Relaxed structures: P42/mnm MgF2(110) on Fm-3m Rb2PtCl6(100)

5 cells of MgF2(110) on 2 of Rb2PtCl6(100), with [1-11] along [011]; the film is strained by +2.8% and −4.1% in the plane and −0.5% along its normal. The learned potential PET-MAD placed the film on the substrate, for up to three pairs of terminations. DFT then relaxed up to 6 Å on each side of the interface, with the rest of the substrate held and the rest of the film rigid, and the same atoms of each slab alone.

The interface (48 Cl, 120 F, 60 Mg, 8 Pt and 16 Rb atoms), relaxed in r2SCAN+rVV10:
252
Lattice="6.9548 0 0 0 13.9097 0 0 0 53.76" pbc="T T F"
Cl 3.47 3.472 6.679
Cl 3.47 10.427 6.679
Rb 3.469 6.95 6.998
Rb 3.469 13.905 6.998
Pt 3.479 3.473 9.035
Pt 3.479 10.428 9.035
Cl 1.82 1.824 9.066
Cl 5.141 1.831 9.055
Cl 1.814 5.113 9.06
Cl 5.136 5.121 9.056
Cl 1.82 8.779 9.066
Cl 5.141 8.786 9.055
Cl 1.814 12.068 9.06
Cl 5.136 12.076 9.056
Cl 3.482 3.474 11.366
Cl 3.482 10.429 11.366
Rb 0.003 3.474 11.518
Rb 0.003 10.429 11.518
Rb 3.479 6.95 11.576
Rb 3.479 13.905 11.576
Cl 0 6.952 11.692
Cl 0 13.907 11.692
Pt 0 0 14.028
Cl 1.65 1.65 14.028
Cl 5.305 1.65 14.028
Cl 1.65 5.305 14.028
Cl 5.305 5.305 14.028
Pt 0 6.955 14.028
Cl 1.65 8.604 14.028
Cl 5.305 8.604 14.028
Cl 1.65 12.26 14.028
Cl 5.305 12.26 14.028
Cl 0 0 16.36
Cl 0 6.955 16.36
Rb 3.477 0 16.486
Rb 0 3.477 16.486
Rb 3.477 6.955 16.486
Rb 0 10.432 16.486
Cl 3.477 3.477 16.613
Cl 3.477 10.432 16.613
Cl 1.828 1.828 18.945
Cl 5.127 1.828 18.945
Pt 3.477 3.477 18.945
Cl 1.828 5.127 18.945
Cl 5.127 5.127 18.945
Cl 1.828 8.783 18.945
Cl 5.127 8.783 18.945
Pt 3.477 10.432 18.945
Cl 1.828 12.082 18.945
Cl 5.127 12.082 18.945
Cl 3.475 3.455 21.282
Rb 3.417 6.933 21.343
Cl 3.471 10.478 21.275
Rb 6.953 3.42 21.448
Cl 6.856 6.855 21.402
Rb 6.94 10.435 21.369
Rb 3.603 0.035 21.531
Cl 0.159 13.806 21.993
Cl 1.567 8.561 23.569
Cl 5.19 8.646 23.624
Pt 6.81 6.986 23.721
Cl 1.517 5.335 23.805
Cl 5.132 5.362 23.767
Cl 1.714 1.779 24.149
Cl 2.26 12.458 24.137
Pt 0.348 13.791 24.309
Cl 5.38 1.21 24.392
Cl 5.965 11.887 24.395
Rb 6.755 3.68 25.935
Cl 6.729 7.146 26.051
Rb 1.244 10.205 26.148
Cl 0.565 13.766 26.69
F 5.836 2.565 28.291
F 0.325 5.165 28.313
F 1.691 8.13 28.286
F 2.99 10.819 28.268
F 4.421 13.617 28.271
Mg 5.036 1.153 29.332
F 3.308 2.042 29.286
F 4.704 4.812 29.344
Mg 0.882 6.717 29.313
F 6.101 7.577 29.318
F 0.513 10.384 29.281
Mg 3.632 12.279 29.358
F 1.899 13.116 29.436
Mg 6.432 3.927 29.524
Mg 2.266 9.511 29.49
F 5.343 11.393 29.55
Mg 1.58 1.127 29.591
F 1.201 3.055 29.63
F 2.599 5.867 29.556
Mg 4.358 6.721 29.636
F 3.995 8.64 29.6
Mg 0.113 12.328 29.575
F 6.748 0.34 29.667
Mg 2.954 3.935 29.658
Mg 5.751 9.491 29.654
F 5.618 2.598 30.819
F 0.101 5.388 30.813
F 1.473 8.147 30.803
F 2.897 10.908 30.813
F 4.268 13.71 30.792
F 1.639 1.13 31.535
F 4.401 6.69 31.55
F 0.199 12.238 31.52
F 3.01 3.919 31.56
F 5.801 9.466 31.557
F 6.141 0.603 32.765
Mg 2.267 2.531 32.834
Mg 5.732 2.539 32.776
F 0.575 3.386 32.753
F 5.354 4.479 32.844
Mg 0.176 5.33 32.774
Mg 3.663 5.321 32.846
F 1.971 6.171 32.769
Mg 1.559 8.108 32.77
Mg 5.051 8.103 32.844
F 3.357 8.946 32.762
F 1.178 10.04 32.839
Mg 2.956 10.892 32.775
Mg 6.444 10.892 32.837
F 4.747 11.729 32.771
F 2.564 12.817 32.837
Mg 0.877 13.664 32.804
Mg 4.342 13.673 32.751
F 3.959 1.694 32.854
F 6.74 7.258 32.853
F 1.563 1.153 34.08
F 2.954 3.935 34.08
F 4.345 6.717 34.08
F 5.736 9.499 34.08
F 0.172 12.281 34.08
F 5.738 2.543 34.773
F 0.174 5.325 34.773
F 1.565 8.107 34.773
F 2.956 10.889 34.773
F 4.347 13.671 34.773
F 6.736 0.309 36.043
Mg 1.564 1.153 36.04
Mg 5.041 1.153 36.04
F 3.346 1.997 36.039
F 1.172 3.091 36.043
Mg 2.954 3.935 36.04
Mg 6.432 3.934 36.04
F 4.737 4.779 36.039
F 2.563 5.873 36.043
Mg 0.868 6.716 36.04
Mg 4.345 6.717 36.04
F 6.128 7.561 36.039
F 3.954 8.655 36.043
Mg 2.259 9.498 36.04
Mg 5.736 9.499 36.04
F 0.564 10.343 36.039
F 5.345 11.437 36.043
Mg 0.172 12.281 36.04
Mg 3.65 12.28 36.04
F 1.955 13.125 36.039
F 5.736 2.544 37.308
F 0.172 5.326 37.308
F 1.563 8.108 37.308
F 2.954 10.89 37.308
F 4.345 13.672 37.308
F 1.565 1.152 38.001
F 2.956 3.934 38.001
F 4.347 6.716 38.001
F 5.738 9.498 38.001
F 0.174 12.28 38.001
F 6.128 0.606 39.267
F 3.954 1.7 39.271
Mg 2.259 2.544 39.268
Mg 5.736 2.544 39.268
F 0.564 3.388 39.267
F 5.345 4.482 39.271
Mg 0.172 5.326 39.268
Mg 3.65 5.325 39.268
F 1.955 6.17 39.267
F 6.736 7.264 39.271
Mg 1.564 8.108 39.268
Mg 5.041 8.107 39.268
F 3.346 8.952 39.267
F 1.172 10.046 39.271
Mg 2.954 10.89 39.268
Mg 6.432 10.889 39.268
F 4.737 11.734 39.267
F 2.563 12.828 39.271
Mg 0.868 13.671 39.268
Mg 4.345 13.672 39.268
F 1.563 1.153 40.536
F 2.954 3.935 40.536
F 4.345 6.717 40.536
F 5.736 9.499 40.536
F 0.172 12.281 40.536
F 5.738 2.543 41.229
F 0.174 5.325 41.229
F 1.565 8.107 41.229
F 2.956 10.889 41.229
F 4.347 13.671 41.229
F 6.729 0.308 42.514
Mg 5.04 1.153 42.458
F 3.35 1.998 42.507
F 1.165 3.09 42.514
Mg 6.431 3.935 42.458
F 4.741 4.78 42.507
F 2.556 5.872 42.514
Mg 0.867 6.717 42.458
F 6.132 7.562 42.507
F 3.947 8.654 42.514
Mg 2.258 9.499 42.458
F 0.568 10.344 42.507
F 5.338 11.436 42.514
Mg 3.649 12.281 42.458
F 1.959 13.126 42.507
Mg 1.562 1.153 42.552
Mg 2.953 3.935 42.552
Mg 4.344 6.717 42.552
Mg 5.735 9.499 42.552
Mg 0.172 12.281 42.552
F 5.735 2.544 43.745
F 0.171 5.326 43.745
F 1.562 8.108 43.745
F 2.953 10.89 43.745
F 4.344 13.672 43.745
F 1.567 1.153 44.52
F 2.958 3.935 44.52
F 4.348 6.716 44.52
F 5.739 9.498 44.52
F 0.176 12.28 44.52
Mg 5.736 2.546 45.644
Mg 0.172 5.328 45.644
Mg 1.563 8.11 45.644
Mg 2.954 10.892 45.644
Mg 4.345 13.674 45.644
F 6.094 0.629 45.859
F 3.99 1.681 45.87
Mg 2.261 2.549 45.939
F 0.53 3.411 45.859
F 5.381 4.463 45.87
Mg 3.652 5.331 45.939
F 1.921 6.192 45.859
F 6.772 7.245 45.87
Mg 5.043 8.113 45.939
F 3.312 8.974 45.859
F 1.208 10.027 45.87
Mg 6.434 10.894 45.939
F 4.703 11.756 45.859
F 2.599 12.809 45.87
Mg 0.87 13.676 45.939
F 1.559 1.161 47.064
F 2.95 3.942 47.064
F 4.341 6.724 47.064
F 5.732 9.506 47.064
F 0.168 12.288 47.064

The strained slab of P42/mnm MgF2(110) alone (120 F and 60 Mg atoms), relaxed in r2SCAN+rVV10:
180
Lattice="6.9548 0 0 0 13.9097 0 0 0 32" pbc="T T F"
F 5.888 2.463 6.596
F 0.323 5.245 6.596
F 1.714 8.027 6.596
F 3.106 10.808 6.597
F 4.498 13.59 6.597
F 3.294 2.021 7.604
F 4.686 4.802 7.605
F 6.075 7.585 7.605
F 0.512 10.367 7.604
F 1.903 13.149 7.604
Mg 5.042 1.147 7.698
Mg 6.434 3.929 7.698
Mg 0.869 6.711 7.698
Mg 2.26 9.492 7.698
Mg 3.651 12.275 7.698
F 6.761 0.288 7.985
Mg 1.565 1.147 7.992
F 1.198 3.069 7.983
Mg 2.956 3.929 7.992
F 2.587 5.851 7.983
Mg 4.346 6.71 7.992
F 3.979 8.633 7.984
Mg 5.737 9.493 7.992
F 5.369 11.415 7.985
Mg 0.173 12.275 7.992
F 5.616 2.598 9.12
F 0.053 5.38 9.12
F 1.443 8.162 9.12
F 2.834 10.944 9.12
F 4.226 13.726 9.12
F 1.64 1.109 9.897
F 3.03 3.891 9.897
F 4.421 6.673 9.897
F 5.812 9.455 9.897
F 0.249 12.237 9.897
F 6.141 0.597 11.076
Mg 5.731 2.541 11.089
F 0.577 3.379 11.076
Mg 0.167 5.322 11.089
F 1.967 6.161 11.077
Mg 1.558 8.105 11.089
F 3.358 8.943 11.076
Mg 2.949 10.887 11.089
F 4.749 11.725 11.076
Mg 4.34 13.669 11.089
F 3.96 1.688 11.189
Mg 2.27 2.532 11.181
F 5.351 4.47 11.189
Mg 3.661 5.314 11.181
F 6.742 7.251 11.188
Mg 5.052 8.096 11.181
F 1.178 10.033 11.189
Mg 6.443 10.878 11.181
F 2.569 12.815 11.189
Mg 0.879 13.66 11.181
F 1.558 1.15 12.415
F 2.949 3.932 12.415
F 4.34 6.714 12.415
F 5.731 9.496 12.415
F 0.167 12.277 12.415
F 5.733 2.54 13.108
F 0.169 5.322 13.108
F 1.56 8.104 13.108
F 2.951 10.886 13.108
F 4.342 13.668 13.108
F 6.731 0.306 14.377
Mg 1.559 1.15 14.375
Mg 5.036 1.149 14.375
F 3.341 1.994 14.373
F 1.167 3.088 14.377
Mg 2.95 3.932 14.375
Mg 6.427 3.931 14.375
F 4.732 4.776 14.373
F 2.558 5.87 14.377
Mg 0.863 6.713 14.375
Mg 4.34 6.714 14.375
F 6.123 7.558 14.373
F 3.949 8.652 14.377
Mg 2.254 9.495 14.375
Mg 5.731 9.496 14.375
F 0.559 10.34 14.373
F 5.34 11.433 14.377
Mg 0.168 12.277 14.375
Mg 3.645 12.277 14.375
F 1.95 13.122 14.373
F 5.731 2.541 15.643
F 0.167 5.323 15.643
F 1.558 8.105 15.643
F 2.949 10.886 15.643
F 4.34 13.668 15.643
F 1.56 1.149 16.335
F 2.951 3.931 16.335
F 4.342 6.713 16.335
F 5.733 9.495 16.335
F 0.169 12.277 16.335
F 6.123 0.603 17.601
F 3.949 1.697 17.605
Mg 2.254 2.54 17.603
Mg 5.731 2.541 17.603
F 0.559 3.385 17.601
F 5.34 4.479 17.605
Mg 0.168 5.323 17.603
Mg 3.645 5.322 17.603
F 1.95 6.167 17.601
F 6.731 7.261 17.605
Mg 1.559 8.105 17.603
Mg 5.036 8.104 17.603
F 3.341 8.949 17.601
F 1.167 10.042 17.605
Mg 2.95 10.886 17.603
Mg 6.427 10.886 17.603
F 4.732 11.731 17.601
F 2.558 12.824 17.605
Mg 0.863 13.668 17.603
Mg 4.34 13.668 17.603
F 1.558 1.15 18.871
F 2.949 3.932 18.871
F 4.34 6.714 18.871
F 5.731 9.496 18.871
F 0.167 12.277 18.871
F 5.733 2.54 19.563
F 0.169 5.322 19.563
F 1.56 8.104 19.563
F 2.951 10.886 19.563
F 4.342 13.668 19.563
F 6.724 0.305 20.849
Mg 5.035 1.15 20.793
F 3.345 1.995 20.841
F 1.16 3.087 20.849
Mg 6.426 3.932 20.793
F 4.736 4.777 20.841
F 2.551 5.869 20.849
Mg 0.862 6.714 20.793
F 6.127 7.559 20.841
F 3.942 8.651 20.849
Mg 2.253 9.496 20.793
F 0.563 10.34 20.841
F 5.333 11.433 20.849
Mg 3.644 12.277 20.793
F 1.954 13.123 20.841
Mg 1.557 1.149 20.887
Mg 2.948 3.931 20.887
Mg 4.339 6.713 20.887
Mg 5.73 9.495 20.887
Mg 0.167 12.277 20.887
F 5.73 2.541 22.08
F 0.166 5.323 22.08
F 1.557 8.105 22.08
F 2.948 10.886 22.08
F 4.339 13.668 22.08
F 1.562 1.149 22.855
F 2.953 3.931 22.855
F 4.343 6.713 22.855
F 5.734 9.495 22.855
F 0.171 12.277 22.855
Mg 5.731 2.543 23.979
Mg 0.167 5.325 23.979
Mg 1.558 8.107 23.979
Mg 2.949 10.889 23.979
Mg 4.34 13.671 23.979
F 6.089 0.625 24.194
F 3.985 1.677 24.204
F 0.525 3.407 24.194
F 5.376 4.459 24.204
F 1.916 6.189 24.194
F 6.767 7.241 24.204
F 3.307 8.971 24.194
F 1.203 10.023 24.204
F 4.698 11.753 24.194
F 2.594 12.805 24.204
Mg 2.256 2.545 24.274
Mg 3.647 5.327 24.274
Mg 5.038 8.109 24.274
Mg 6.429 10.891 24.274
Mg 0.865 13.673 24.274
F 1.554 1.157 25.399
F 2.945 3.939 25.399
F 4.336 6.721 25.399
F 5.727 9.503 25.399
F 0.163 12.285 25.399
